Relaxed surfaces of ZrSn2 (Cmcm)

Miller indices refer to the conventional cell with roughly a = 4.2 Å, b = 15.9 Å, c = 4.1 Å. A slab's termination, or an adsorbate's site, needn't be the most stable one. Unless it was free, the lattice is the bulk crystal's, which may come from another functional.

A (010) slab with H added as an adsorbate (1 H, 32 Sn and 16 Zr atoms), relaxed in r2SCAN with the first 24 atoms held:
49
Lattice="0 8.3881 0 -8.2978 -4.1941 0 0 0 28.8698" pbc="T T F"
Sn -4.149 -1.049 6.241
Sn -4.149 3.146 6.241
Sn 0 3.146 6.241
Sn 0 7.34 6.241
Zr -6.223 -3.146 6.905
Zr -6.223 1.049 6.905
Zr -2.074 1.049 6.905
Zr -2.074 5.243 6.905
Sn -6.223 -1.049 9.203
Sn -2.074 -1.049 9.203
Sn -4.149 1.049 9.199
Sn 0 1.049 9.199
Sn -6.223 3.146 9.203
Sn -2.074 3.146 9.203
Sn -4.149 5.243 9.199
Sn 0 5.243 9.199
Zr -4.149 -1.049 11.548
Zr -4.149 3.146 11.548
Zr 0 3.146 11.548
Zr 0 7.34 11.548
Sn -6.223 -3.146 12.142
Sn -6.223 1.049 12.142
Sn -2.074 1.049 12.142
Sn -2.074 5.243 12.142
Sn -6.223 -1.048 14.221
Sn -6.223 3.146 14.228
Sn -2.077 3.146 14.224
Sn -2.072 7.34 14.224
Zr -8.294 -3.143 14.805
Zr -8.294 1.046 14.805
Zr -4.153 1.046 14.805
Zr -4.153 5.245 14.805
Sn -2.074 1.048 17.148
Sn -2.075 5.242 17.148
Sn -8.294 -1.049 17.156
Sn -4.153 -1.049 17.156
Sn -6.223 1.06 17.162
Sn -4.143 3.145 17.151
Sn -6.223 5.231 17.162
Sn -0.005 7.339 17.151
Zr -2.074 -1.049 19.433
Zr -6.223 3.146 19.436
Zr -2.074 3.145 19.433
Zr -6.223 -1.048 19.528
Sn -4.138 1.05 20.084
Sn -0.011 1.047 20.084
Sn -4.138 5.242 20.084
Sn -0.011 5.244 20.084
H -6.223 -1.046 21.413

A (010) slab with H added as an adsorbate (1 H, 32 Sn and 16 Zr atoms), relaxed in r2SCAN with the first 24 atoms held:
49
Lattice="0 8.3881 0 -8.2978 -4.1941 0 0 0 28.8698" pbc="T T F"
Sn -4.149 -1.049 6.241
Sn -4.149 3.146 6.241
Sn 0 3.146 6.241
Sn 0 7.34 6.241
Zr -6.223 -3.146 6.905
Zr -6.223 1.049 6.905
Zr -2.074 1.049 6.905
Zr -2.074 5.243 6.905
Sn -6.223 -1.049 9.203
Sn -2.074 -1.049 9.203
Sn -4.149 1.049 9.199
Sn 0 1.049 9.199
Sn -6.223 3.146 9.203
Sn -2.074 3.146 9.203
Sn -4.149 5.243 9.199
Sn 0 5.243 9.199
Zr -4.149 -1.049 11.548
Zr -4.149 3.146 11.548
Zr 0 3.146 11.548
Zr 0 7.34 11.548
Sn -6.223 -3.146 12.142
Sn -6.223 1.049 12.142
Sn -2.074 1.049 12.142
Sn -2.074 5.243 12.142
Sn -6.231 -1.048 14.222
Sn -2.079 -1.05 14.225
Sn -6.227 3.145 14.228
Sn -2.081 3.145 14.227
Zr -4.153 1.041 14.81
Zr -0.003 1.047 14.814
Zr -4.159 5.248 14.806
Zr -0.002 5.245 14.812
Sn -4.154 3.146 17.143
Sn -6.232 -3.15 17.159
Sn -4.153 -1.052 17.161
Sn -2.077 1.043 17.162
Sn -6.231 1.06 17.161
Sn -0.001 3.147 17.158
Sn -2.082 5.242 17.152
Sn -0.014 7.339 17.164
Zr -6.238 3.104 19.423
Zr -2.12 3.122 19.415
Zr -6.276 -1.09 19.512
Zr -2.122 -1.072 19.461
Sn -4.186 1.007 20.105
Sn -4.161 5.21 20.081
Sn -0.06 5.229 20.093
Sn -8.278 -3.121 20.164
H -7.026 -1.866 21.201

A (010) slab with H added as an adsorbate (1 H, 32 Sn and 16 Zr atoms), relaxed in r2SCAN with the first 24 atoms held:
49
Lattice="0 8.3881 0 -8.2978 -4.1941 0 0 0 28.8698" pbc="T T F"
Sn -4.149 -1.049 6.241
Sn -4.149 3.146 6.241
Sn 0 3.146 6.241
Sn 0 7.34 6.241
Zr -6.223 -3.146 6.905
Zr -6.223 1.049 6.905
Zr -2.074 1.049 6.905
Zr -2.074 5.243 6.905
Sn -6.223 -1.049 9.203
Sn -2.074 -1.049 9.203
Sn -4.149 1.049 9.199
Sn 0 1.049 9.199
Sn -6.223 3.146 9.203
Sn -2.074 3.146 9.203
Sn -4.149 5.243 9.199
Sn 0 5.243 9.199
Zr -4.149 -1.049 11.548
Zr -4.149 3.146 11.548
Zr 0 3.146 11.548
Zr 0 7.34 11.548
Sn -6.223 -3.146 12.142
Sn -6.223 1.049 12.142
Sn -2.074 1.049 12.142
Sn -2.074 5.243 12.142
Sn -6.223 -1.051 14.227
Sn -6.223 3.148 14.227
Sn -2.075 3.148 14.227
Sn -2.075 7.337 14.227
Zr -8.288 1.049 14.794
Zr -4.149 1.049 14.796
Zr -0.01 1.049 14.794
Zr -4.149 5.243 14.806
Sn -6.228 -3.146 17.148
Sn 0 3.146 17.146
Sn -2.07 5.243 17.148
Sn 0 7.34 17.146
Sn -4.149 -1.052 17.173
Sn -6.218 1.049 17.165
Sn -2.08 1.049 17.165
Sn -4.149 3.149 17.173
Zr -6.222 -1.054 19.433
Zr -6.222 3.151 19.433
Zr -2.076 3.151 19.433
Zr -2.076 7.334 19.433
Sn -8.284 1.049 20.061
Sn -0.013 1.049 20.061
Sn -4.149 5.243 20.089
Sn -4.149 1.049 20.502
H -4.149 1.049 22.251

A (010) slab with N added as an adsorbate (1 N, 32 Sn and 16 Zr atoms), relaxed in r2SCAN with the first 24 atoms held:
49
Lattice="0 8.3881 0 -8.2978 -4.1941 0 0 0 28.8698" pbc="T T F"
Sn -4.149 -1.049 6.241
Sn -4.149 3.146 6.241
Sn 0 3.146 6.241
Sn 0 7.34 6.241
Zr -6.223 -3.146 6.905
Zr -6.223 1.049 6.905
Zr -2.074 1.049 6.905
Zr -2.074 5.243 6.905
Sn -6.223 -1.049 9.203
Sn -2.074 -1.049 9.203
Sn -4.149 1.049 9.199
Sn 0 1.049 9.199
Sn -6.223 3.146 9.203
Sn -2.074 3.146 9.203
Sn -4.149 5.243 9.199
Sn 0 5.243 9.199
Zr -4.149 -1.049 11.548
Zr -4.149 3.146 11.548
Zr 0 3.146 11.548
Zr 0 7.34 11.548
Sn -6.223 -3.146 12.142
Sn -6.223 1.049 12.142
Sn -2.074 1.049 12.142
Sn -2.074 5.243 12.142
Sn -6.215 -1.043 14.225
Sn -6.215 3.14 14.225
Sn -2.066 3.145 14.232
Sn -2.066 7.34 14.232
Zr -8.291 -3.146 14.791
Zr -8.283 1.049 14.817
Zr -4.148 1.049 14.818
Zr -4.14 5.243 14.791
Sn -6.217 5.243 17.074
Sn -8.289 -1.058 17.167
Sn -4.142 -1.059 17.167
Sn -6.216 1.049 17.21
Sn -2.082 1.049 17.163
Sn -8.289 3.155 17.167
Sn -4.142 3.156 17.167
Sn -2.052 5.243 17.163
Zr -2.065 3.146 19.436
Zr -2.065 7.34 19.436
Zr -6.215 -1.249 19.507
Zr -6.215 3.346 19.507
Sn -8.226 1.049 20.083
Sn -4.203 1.049 20.087
N -6.211 5.243 20.418
Sn -0.234 1.049 20.463
Sn -3.904 5.243 20.451

A (010) slab with N added as an adsorbate (1 N, 32 Sn and 16 Zr atoms), relaxed in r2SCAN with the first 24 atoms held:
49
Lattice="0 8.3881 0 -8.2978 -4.1941 0 0 0 28.8698" pbc="T T F"
Sn -4.149 -1.049 6.241
Sn -4.149 3.146 6.241
Sn 0 3.146 6.241
Sn 0 7.34 6.241
Zr -6.223 -3.146 6.905
Zr -6.223 1.049 6.905
Zr -2.074 1.049 6.905
Zr -2.074 5.243 6.905
Sn -6.223 -1.049 9.203
Sn -2.074 -1.049 9.203
Sn -4.149 1.049 9.199
Sn 0 1.049 9.199
Sn -6.223 3.146 9.203
Sn -2.074 3.146 9.203
Sn -4.149 5.243 9.199
Sn 0 5.243 9.199
Zr -4.149 -1.049 11.548
Zr -4.149 3.146 11.548
Zr 0 3.146 11.548
Zr 0 7.34 11.548
Sn -6.223 -3.146 12.142
Sn -6.223 1.049 12.142
Sn -2.074 1.049 12.142
Sn -2.074 5.243 12.142
Sn -6.231 -1.049 14.214
Sn -6.23 3.148 14.241
Sn -2.068 3.148 14.241
Sn -2.066 7.339 14.214
Zr -8.291 1.049 14.808
Zr -0.006 1.049 14.808
Zr -4.149 1.056 14.791
Zr -4.149 5.241 14.79
Sn -4.149 -1.053 17.065
Sn -6.224 -3.14 17.159
Sn -8.285 -1.044 17.159
Sn -6.205 1.054 17.175
Sn -2.093 1.054 17.175
Sn -4.149 3.156 17.172
Sn -2.074 5.248 17.159
Sn -0.013 7.344 17.159
Zr -6.32 3.134 19.437
Zr -1.978 3.134 19.437
Zr -6.035 -1.044 19.505
Zr -2.263 -1.044 19.505
Sn -8.289 -3.154 20.093
Sn -4.149 5.048 20.112
Sn -0.008 5.234 20.093
N -4.149 -0.91 20.453
Sn -4.149 1.333 20.492

A (010) slab (32 Sn and 16 Zr atoms), relaxed in r2SCAN with the first 24 atoms held:
48
Lattice="0 8.3881 0 -8.2978 -4.1941 0 0 0 28.8698" pbc="T T F"
Sn -4.149 -1.049 6.241
Sn -4.149 3.146 6.241
Sn 0 3.146 6.241
Sn 0 7.34 6.241
Zr -6.223 -3.146 6.905
Zr -6.223 1.049 6.905
Zr -2.074 1.049 6.905
Zr -2.074 5.243 6.905
Sn -6.223 -1.049 9.203
Sn -2.074 -1.049 9.203
Sn -4.149 1.049 9.199
Sn 0 1.049 9.199
Sn -6.223 3.146 9.203
Sn -2.074 3.146 9.203
Sn -4.149 5.243 9.199
Sn 0 5.243 9.199
Zr -4.149 -1.049 11.548
Zr -4.149 3.146 11.548
Zr 0 3.146 11.548
Zr 0 7.34 11.548
Sn -6.223 -3.146 12.142
Sn -6.223 1.049 12.142
Sn -2.074 1.049 12.142
Sn -2.074 5.243 12.142
Sn -6.222 -1.048 14.225
Sn -6.222 3.145 14.225
Sn -2.072 3.145 14.224
Sn -2.072 7.34 14.224
Zr -8.296 -3.146 14.81
Zr -8.296 1.049 14.812
Zr -4.147 1.049 14.811
Zr -4.147 5.243 14.809
Sn -8.296 -1.049 17.159
Sn -4.146 -1.049 17.158
Sn -6.221 1.049 17.161
Sn -2.072 1.049 17.163
Sn -8.296 3.146 17.159
Sn -4.146 3.146 17.158
Sn -6.22 5.243 17.161
Sn -2.073 5.243 17.162
Zr -6.221 -1.047 19.448
Zr -6.221 3.144 19.448
Zr -2.072 3.145 19.451
Zr -2.072 7.34 19.451
Sn -8.295 -3.146 20.105
Sn -8.296 1.049 20.103
Sn -4.146 1.049 20.103
Sn -4.148 5.243 20.106

A (131) slab (16 Sn and 8 Zr atoms), relaxed in r2SCAN:
24
Lattice="5.8994 0 0 1.5228 9.1182 0 0 0 23.0618" pbc="T T F"
Sn 6.644 5.37 7.354
Sn 5.069 8.734 7.494
Sn 2.137 8.762 7.455
Sn 5.016 2.944 7.587
Zr 2.046 2.466 7.833
Zr 3.673 5.847 7.976
Zr 5.035 0.945 10.092
Sn 2.096 7.257 10.141
Sn 3.601 3.862 10.151
Sn 5.065 7.296 10.209
Zr 6.514 4.458 10.325
Sn 2.082 1.284 10.414
Sn 0.644 2.641 12.647
Zr 3.634 8.585 12.736
Sn 5.025 0.063 12.911
Sn 5.083 5.747 12.852
Sn 2.153 5.786 12.921
Zr 3.591 2.98 12.97
Zr 6.475 7.196 15.085
Zr 0.68 1.459 15.229
Sn 3.609 0.981 15.475
Sn 2.112 4.281 15.607
Sn 5.079 4.309 15.567
Sn 3.504 7.673 15.707

A (131) slab with H added as an adsorbate (1 H, 32 Sn and 16 Zr atoms), relaxed in r2SCAN with the first 24 atoms held:
49
Lattice="-4.3767 9.1182 0 -7.4222 -9.1182 0 0 0 23.0618" pbc="T T F"
Sn -6.678 -3.748 6.104
Sn -5.155 5.37 6.104
Sn -11.185 -0.357 6.205
Sn -8.252 -0.384 6.244
Sn -5.285 -0.357 6.205
Sn -2.353 -0.384 6.244
Sn -8.305 -6.174 6.337
Sn -6.782 2.944 6.337
Zr -9.753 2.466 6.583
Zr -3.853 2.466 6.583
Zr -9.648 -3.271 6.726
Zr -3.749 -3.271 6.726
Zr -6.764 0.945 8.842
Zr -0.865 0.945 8.842
Sn -5.326 -1.861 8.891
Sn -8.198 3.862 8.901
Sn -2.298 3.862 8.901
Sn -3.803 7.257 8.891
Sn -8.257 -1.822 8.959
Sn -2.357 -1.822 8.959
Zr -6.808 -4.661 9.075
Zr -5.285 4.458 9.075
Sn -9.717 1.284 9.164
Sn -3.817 1.284 9.164
Sn -6.775 -6.496 11.405
Sn -5.265 2.638 11.397
Zr -9.689 -0.542 11.49
Zr -3.792 -0.53 11.487
Sn -8.247 -3.371 11.624
Sn -5.274 -3.332 11.617
Sn -6.726 5.773 11.639
Sn -3.762 5.793 11.622
Sn -6.781 0.068 11.662
Sn -0.888 0.083 11.671
Zr -8.211 2.997 11.739
Zr -2.316 2.995 11.672
Zr -6.742 -1.907 13.823
Zr -5.188 7.257 13.884
Zr -6.848 -7.665 14.018
Zr -5.319 1.511 14.008
Sn -8.251 0.952 14.227
Sn -2.405 1.137 14.207
Sn -8.248 -4.862 14.339
Sn -5.311 -4.751 14.307
Sn -3.787 4.244 14.303
Sn -9.692 -1.63 14.41
Sn -6.717 4.343 14.376
Sn -3.872 -1.359 14.489
H -4.458 8.866 14.848

A (131) slab with H added as an adsorbate (1 H, 32 Sn and 16 Zr atoms), relaxed in r2SCAN with the first 24 atoms held:
49
Lattice="-4.3767 9.1182 0 -7.4222 -9.1182 0 0 0 23.0618" pbc="T T F"
Sn -6.678 -3.748 6.104
Sn -5.155 5.37 6.104
Sn -11.185 -0.357 6.205
Sn -8.252 -0.384 6.244
Sn -5.285 -0.357 6.205
Sn -2.353 -0.384 6.244
Sn -8.305 -6.174 6.337
Sn -6.782 2.944 6.337
Zr -9.753 2.466 6.583
Zr -3.853 2.466 6.583
Zr -9.648 -3.271 6.726
Zr -3.749 -3.271 6.726
Zr -6.764 0.945 8.842
Zr -0.865 0.945 8.842
Sn -5.326 -1.861 8.891
Sn -8.198 3.862 8.901
Sn -2.298 3.862 8.901
Sn -3.803 7.257 8.891
Sn -8.257 -1.822 8.959
Sn -2.357 -1.822 8.959
Zr -6.808 -4.661 9.075
Zr -5.285 4.458 9.075
Sn -9.717 1.284 9.164
Sn -3.817 1.284 9.164
Sn -6.755 -6.484 11.4
Sn -5.23 2.627 11.406
Zr -9.689 -0.533 11.476
Zr -3.792 -0.541 11.471
Sn -6.703 5.788 11.537
Sn -8.224 -3.36 11.59
Sn -5.253 -3.341 11.706
Sn -6.775 0.071 11.661
Sn -0.881 0.068 11.664
Zr -2.288 3.005 11.726
Sn -3.746 5.795 11.659
Zr -8.168 2.999 11.753
Zr -6.856 -1.904 13.84
Zr -5.352 7.201 13.847
Zr -6.782 -7.635 13.996
Zr -5.312 1.572 14.071
Sn -8.237 0.956 14.203
Sn -2.325 1.002 14.213
Sn -8.253 -4.761 14.292
Sn -3.78 4.315 14.308
Sn -6.763 4.399 14.262
Sn -5.332 -4.85 14.412
Sn -9.851 -1.448 14.451
Sn -3.959 -1.388 14.46
H -6.282 2.73 15.369

A (131) slab with N added as an adsorbate (1 N, 32 Sn and 16 Zr atoms), relaxed in r2SCAN with the first 24 atoms held:
49
Lattice="-4.3767 9.1182 0 -7.4222 -9.1182 0 0 0 23.0618" pbc="T T F"
Sn -6.678 -3.748 6.104
Sn -5.155 5.37 6.104
Sn -11.185 -0.357 6.205
Sn -8.252 -0.384 6.244
Sn -5.285 -0.357 6.205
Sn -2.353 -0.384 6.244
Sn -8.305 -6.174 6.337
Sn -6.782 2.944 6.337
Zr -9.753 2.466 6.583
Zr -3.853 2.466 6.583
Zr -9.648 -3.271 6.726
Zr -3.749 -3.271 6.726
Zr -6.764 0.945 8.842
Zr -0.865 0.945 8.842
Sn -5.326 -1.861 8.891
Sn -8.198 3.862 8.901
Sn -2.298 3.862 8.901
Sn -3.803 7.257 8.891
Sn -8.257 -1.822 8.959
Sn -2.357 -1.822 8.959
Zr -6.808 -4.661 9.075
Zr -5.285 4.458 9.075
Sn -9.717 1.284 9.164
Sn -3.817 1.284 9.164
Sn -5.268 2.638 11.382
Sn -6.769 -6.535 11.454
Zr -9.674 -0.541 11.457
Zr -3.805 -0.527 11.482
Sn -8.227 -3.38 11.613
Sn -5.276 -3.324 11.616
Sn -6.719 5.756 11.643
Sn -6.778 0.075 11.656
Sn -0.887 0.051 11.672
Zr -2.322 3 11.665
Sn -3.735 5.795 11.653
Zr -8.205 3.018 11.751
Zr -6.75 -1.903 13.822
Zr -5.285 1.528 13.996
Zr -5.287 7.291 13.996
Zr -6.819 -7.977 14.116
Sn -8.184 1.008 14.155
Sn -2.419 1.128 14.162
Sn -8.172 -5.035 14.297
Sn -3.705 4.231 14.347
Sn -5.244 -4.595 14.371
Sn -9.622 -1.676 14.448
Sn -6.659 4.313 14.429
Sn -3.928 -1.344 14.508
N -11.431 -0.664 15.044

A (131) slab with N added as an adsorbate (1 N, 32 Sn and 16 Zr atoms), relaxed in r2SCAN with the first 24 atoms held:
49
Lattice="-4.3767 9.1182 0 -7.4222 -9.1182 0 0 0 23.0618" pbc="T T F"
Sn -6.678 -3.748 6.104
Sn -5.155 5.37 6.104
Sn -11.185 -0.357 6.205
Sn -8.252 -0.384 6.244
Sn -5.285 -0.357 6.205
Sn -2.353 -0.384 6.244
Sn -8.305 -6.174 6.337
Sn -6.782 2.944 6.337
Zr -9.753 2.466 6.583
Zr -3.853 2.466 6.583
Zr -9.648 -3.271 6.726
Zr -3.749 -3.271 6.726
Zr -6.764 0.945 8.842
Zr -0.865 0.945 8.842
Sn -5.326 -1.861 8.891
Sn -8.198 3.862 8.901
Sn -2.298 3.862 8.901
Sn -3.803 7.257 8.891
Sn -8.257 -1.822 8.959
Sn -2.357 -1.822 8.959
Zr -6.808 -4.661 9.075
Zr -5.285 4.458 9.075
Sn -9.717 1.284 9.164
Sn -3.817 1.284 9.164
Sn -6.774 -6.511 11.394
Sn -5.268 2.619 11.414
Zr -9.705 -0.542 11.496
Zr -3.815 -0.527 11.482
Sn -8.244 -3.377 11.636
Sn -5.271 -3.32 11.589
Sn -6.799 0.074 11.634
Sn -0.896 0.074 11.609
Sn -3.765 5.794 11.627
Zr -8.217 3.016 11.729
Zr -2.311 3.012 11.731
Sn -6.731 5.758 11.716
Zr -6.767 -1.879 13.814
Zr -5.32 1.383 14.009
Zr -5.2 7.455 13.958
Zr -6.854 -7.688 14.08
Sn -8.252 0.899 14.237
Sn -2.497 1.138 14.219
Sn -5.385 -4.638 14.316
Sn -3.982 4.367 14.314
Sn -8.379 -4.835 14.382
Sn -9.678 -1.678 14.412
Sn -3.913 -1.473 14.506
Sn -6.986 3.803 14.594
N -0.695 0.143 14.921

A (131) slab (32 Sn and 16 Zr atoms), relaxed in r2SCAN with the first 24 atoms held:
48
Lattice="-4.3767 9.1182 0 -7.4222 -9.1182 0 0 0 23.0618" pbc="T T F"
Sn -6.678 -3.748 6.104
Sn -5.155 5.37 6.104
Sn -11.185 -0.357 6.205
Sn -8.252 -0.384 6.244
Sn -5.285 -0.357 6.205
Sn -2.353 -0.384 6.244
Sn -8.305 -6.174 6.337
Sn -6.782 2.944 6.337
Zr -9.753 2.466 6.583
Zr -3.853 2.466 6.583
Zr -9.648 -3.271 6.726
Zr -3.749 -3.271 6.726
Zr -6.764 0.945 8.842
Zr -0.865 0.945 8.842
Sn -5.326 -1.861 8.891
Sn -8.198 3.862 8.901
Sn -2.298 3.862 8.901
Sn -3.803 7.257 8.891
Sn -8.257 -1.822 8.959
Sn -2.357 -1.822 8.959
Zr -6.808 -4.661 9.075
Zr -5.285 4.458 9.075
Sn -9.717 1.284 9.164
Sn -3.817 1.284 9.164
Sn -6.768 -6.473 11.397
Sn -5.246 2.646 11.397
Zr -9.673 -0.529 11.487
Zr -3.774 -0.528 11.485
Sn -8.228 -3.364 11.608
Sn -6.706 5.753 11.609
Sn -5.259 -3.323 11.656
Sn -6.763 0.076 11.664
Sn -0.864 0.075 11.664
Zr -8.199 2.989 11.716
Zr -2.3 2.992 11.726
Sn -3.737 5.795 11.657
Zr -6.829 -1.912 13.838
Zr -5.305 7.21 13.835
Zr -6.737 -7.642 13.985
Zr -5.214 1.476 13.983
Sn -8.18 0.99 14.226
Sn -2.284 0.988 14.227
Sn -8.23 -4.788 14.326
Sn -5.301 -4.832 14.336
Sn -6.713 4.309 14.324
Sn -3.782 4.304 14.342
Sn -9.809 -1.428 14.461
Sn -3.909 -1.435 14.46

A (021) slab (12 Sn and 6 Zr atoms), relaxed in r2SCAN:
18
Lattice="4.1489 0 0 2.0744 9.0087 0 0 0 25.246" pbc="T T F"
Sn 4.151 6.04 7.605
Sn 4.147 2.051 7.729
Zr 2.074 7.977 8.828
Zr 2.075 4.25 9.143
Sn 2.074 1.145 9.613
Sn 4.149 6.448 10.402
Sn 4.15 3.628 11.177
Sn 4.149 0.101 11.663
Zr 2.075 6.082 12.502
Zr 2.074 2.173 12.744
Sn 4.149 8.154 13.583
Sn 4.148 4.627 14.069
Sn 4.149 1.807 14.844
Sn 2.075 7.109 15.633
Zr 2.073 4.005 16.103
Zr 2.075 0.277 16.418
Sn 4.15 6.204 17.517
Sn 4.147 2.215 17.641

A (021) slab with H added as an adsorbate (1 H, 24 Sn and 12 Zr atoms), relaxed in r2SCAN with the first 18 atoms held:
37
Lattice="8.2978 0 0 2.0744 9.0087 0 0 0 25.246" pbc="T T F"
Sn 4.151 6.04 6.355
Sn 8.299 6.04 6.355
Sn 4.147 2.051 6.479
Sn 8.296 2.051 6.479
Zr 2.074 7.977 7.578
Zr 6.223 7.977 7.578
Zr 2.075 4.25 7.893
Zr 6.224 4.25 7.893
Sn 2.074 1.145 8.363
Sn 6.223 1.145 8.363
Sn 4.149 6.448 9.152
Sn 8.298 6.448 9.152
Sn 4.15 3.628 9.927
Sn 8.298 3.628 9.927
Sn 4.149 0.101 10.413
Sn 8.298 0.101 10.413
Zr 2.075 6.082 11.252
Zr 6.224 6.082 11.252
Zr 2.077 2.191 11.511
Zr 6.222 2.182 11.509
Sn 8.282 8.16 12.343
Sn 4.161 8.162 12.351
Sn 4.156 4.607 12.779
Sn 8.288 4.631 12.816
Sn 4.148 1.773 13.625
Sn 8.296 1.874 13.654
Sn 2.065 7.063 14.303
Sn 6.233 7.116 14.459
Zr 2.149 4.004 14.828
Zr 6.148 4.021 14.847
Zr 1.932 0.272 15.18
Zr 6.357 0.269 15.157
H 8.284 0.476 16.154
Sn 4.084 6.229 16.255
Sn 8.367 6.179 16.292
Sn 4.156 2.142 16.407
Sn 8.295 2.649 16.551

A (021) slab with H added as an adsorbate (1 H, 24 Sn and 12 Zr atoms), relaxed in r2SCAN with the first 18 atoms held:
37
Lattice="8.2978 0 0 2.0744 9.0087 0 0 0 25.246" pbc="T T F"
Sn 4.151 6.04 6.355
Sn 8.299 6.04 6.355
Sn 4.147 2.051 6.479
Sn 8.296 2.051 6.479
Zr 2.074 7.977 7.578
Zr 6.223 7.977 7.578
Zr 2.075 4.25 7.893
Zr 6.224 4.25 7.893
Sn 2.074 1.145 8.363
Sn 6.223 1.145 8.363
Sn 4.149 6.448 9.152
Sn 8.298 6.448 9.152
Sn 4.15 3.628 9.927
Sn 8.298 3.628 9.927
Sn 4.149 0.101 10.413
Sn 8.298 0.101 10.413
Zr 2.075 6.082 11.252
Zr 6.224 6.082 11.252
Zr 2.081 2.168 11.517
Zr 6.218 2.181 11.505
Sn 4.149 8.146 12.321
Sn 8.298 8.153 12.335
Sn 4.146 4.601 12.815
Sn 8.299 4.606 12.799
Sn 4.153 1.809 13.608
Sn 8.294 1.804 13.6
Sn 2.079 7.13 14.342
Sn 6.216 7.134 14.342
Zr 2.037 4.044 14.895
Zr 6.257 4.043 14.877
Zr 2.075 0.289 15.173
Zr 6.226 0.292 15.162
Sn 4.156 5.926 16.218
Sn 8.299 6.224 16.23
Sn 4.156 2.213 16.412
Sn 8.302 2.212 16.402
H 4.114 7.785 16.654

A (021) slab with H added as an adsorbate (1 H, 24 Sn and 12 Zr atoms), relaxed in r2SCAN with the first 18 atoms held:
37
Lattice="8.2978 0 0 2.0744 9.0087 0 0 0 25.246" pbc="T T F"
Sn 4.151 6.04 6.355
Sn 8.299 6.04 6.355
Sn 4.147 2.051 6.479
Sn 8.296 2.051 6.479
Zr 2.074 7.977 7.578
Zr 6.223 7.977 7.578
Zr 2.075 4.25 7.893
Zr 6.224 4.25 7.893
Sn 2.074 1.145 8.363
Sn 6.223 1.145 8.363
Sn 4.149 6.448 9.152
Sn 8.298 6.448 9.152
Sn 4.15 3.628 9.927
Sn 8.298 3.628 9.927
Sn 4.149 0.101 10.413
Sn 8.298 0.101 10.413
Zr 2.075 6.082 11.252
Zr 6.224 6.082 11.252
Zr 2.08 2.166 11.506
Zr 6.22 2.172 11.503
Sn 4.116 8.149 12.327
Sn 8.324 8.14 12.351
Sn 4.142 4.621 12.826
Sn 8.301 4.615 12.817
Sn 4.153 1.822 13.621
Sn 8.29 1.808 13.602
Sn 6.21 7.169 14.26
Sn 2.087 7.117 14.413
Zr 2.074 4.044 14.933
Zr 6.23 4.031 14.875
Zr 2.068 0.3 15.171
Zr 6.231 0.294 15.19
Sn 8.167 6.234 16.227
Sn 4.29 6.072 16.35
Sn 4.184 2.223 16.425
Sn 8.305 2.212 16.403
H 2.554 5.022 16.591

A (021) slab with N added as an adsorbate (1 N, 24 Sn and 12 Zr atoms), relaxed in r2SCAN with the first 18 atoms held:
37
Lattice="8.2978 0 0 2.0744 9.0087 0 0 0 25.246" pbc="T T F"
Sn 4.151 6.04 6.355
Sn 8.299 6.04 6.355
Sn 4.147 2.051 6.479
Sn 8.296 2.051 6.479
Zr 2.074 7.977 7.578
Zr 6.223 7.977 7.578
Zr 2.075 4.25 7.893
Zr 6.224 4.25 7.893
Sn 2.074 1.145 8.363
Sn 6.223 1.145 8.363
Sn 4.149 6.448 9.152
Sn 8.298 6.448 9.152
Sn 4.15 3.628 9.927
Sn 8.298 3.628 9.927
Sn 4.149 0.101 10.413
Sn 8.298 0.101 10.413
Zr 2.075 6.082 11.252
Zr 6.224 6.082 11.252
Zr 2.086 2.182 11.516
Zr 6.215 2.171 11.508
Sn 4.159 8.175 12.369
Sn 8.286 8.172 12.357
Sn 4.163 4.571 12.76
Sn 8.283 4.631 12.815
Sn 8.297 1.881 13.635
Sn 4.151 1.73 13.684
Sn 2.071 6.985 14.247
Sn 6.232 7.101 14.43
Zr 2.154 3.964 14.8
Zr 6.147 3.989 14.817
Zr 6.604 0.276 15.417
Zr 1.665 0.255 15.451
Sn 4.113 6.117 16.216
Sn 8.337 6.128 16.259
N 8.277 0.476 16.524
Sn 4.143 2.101 16.464
Sn 8.283 2.718 16.617

A (021) slab with N added as an adsorbate (1 N, 24 Sn and 12 Zr atoms), relaxed in r2SCAN with the first 18 atoms held:
37
Lattice="8.2978 0 0 2.0744 9.0087 0 0 0 25.246" pbc="T T F"
Sn 4.151 6.04 6.355
Sn 8.299 6.04 6.355
Sn 4.147 2.051 6.479
Sn 8.296 2.051 6.479
Zr 2.074 7.977 7.578
Zr 6.223 7.977 7.578
Zr 2.075 4.25 7.893
Zr 6.224 4.25 7.893
Sn 2.074 1.145 8.363
Sn 6.223 1.145 8.363
Sn 4.149 6.448 9.152
Sn 8.298 6.448 9.152
Sn 4.15 3.628 9.927
Sn 8.298 3.628 9.927
Sn 4.149 0.101 10.413
Sn 8.298 0.101 10.413
Zr 2.075 6.082 11.252
Zr 6.224 6.082 11.252
Zr 6.221 2.181 11.501
Zr 2.079 2.181 11.571
Sn 8.299 8.137 12.319
Sn 4.148 8.167 12.309
Sn 4.149 4.606 12.791
Sn 8.301 4.629 12.805
Sn 4.232 1.817 13.648
Sn 8.214 1.839 13.638
Sn 2.101 7.101 14.355
Sn 6.188 7.131 14.357
Zr 2.084 3.896 14.924
Zr 6.221 4.111 14.879
Zr 6.245 0.196 15.136
Zr 2.052 0.402 15.145
N 2.072 2.27 16.157
Sn 8.279 6.228 16.217
Sn 4.159 6.224 16.272
Sn 4.356 2.201 16.593
Sn 8.102 2.193 16.599

A (021) slab (24 Sn and 12 Zr atoms), relaxed in r2SCAN with the first 18 atoms held:
36
Lattice="8.2978 0 0 2.0744 9.0087 0 0 0 25.246" pbc="T T F"
Sn 4.151 6.04 6.355
Sn 8.299 6.04 6.355
Sn 4.147 2.051 6.479
Sn 8.296 2.051 6.479
Zr 2.074 7.977 7.578
Zr 6.223 7.977 7.578
Zr 2.075 4.25 7.893
Zr 6.224 4.25 7.893
Sn 2.074 1.145 8.363
Sn 6.223 1.145 8.363
Sn 4.149 6.448 9.152
Sn 8.298 6.448 9.152
Sn 4.15 3.628 9.927
Sn 8.298 3.628 9.927
Sn 4.149 0.101 10.413
Sn 8.298 0.101 10.413
Zr 2.075 6.082 11.252
Zr 6.224 6.082 11.252
Zr 2.075 2.176 11.493
Zr 6.223 2.174 11.497
Sn 4.149 8.155 12.341
Sn 8.294 8.156 12.341
Sn 4.148 4.637 12.817
Sn 8.297 4.634 12.817
Sn 4.144 1.819 13.59
Sn 8.299 1.818 13.594
Sn 2.073 7.12 14.396
Sn 6.221 7.118 14.406
Zr 2.075 4.015 14.847
Zr 6.218 4.014 14.843
Zr 2.075 0.288 15.169
Zr 6.221 0.294 15.166
Sn 4.143 6.195 16.283
Sn 8.301 6.185 16.279
Sn 4.15 2.225 16.385
Sn 8.298 2.226 16.386
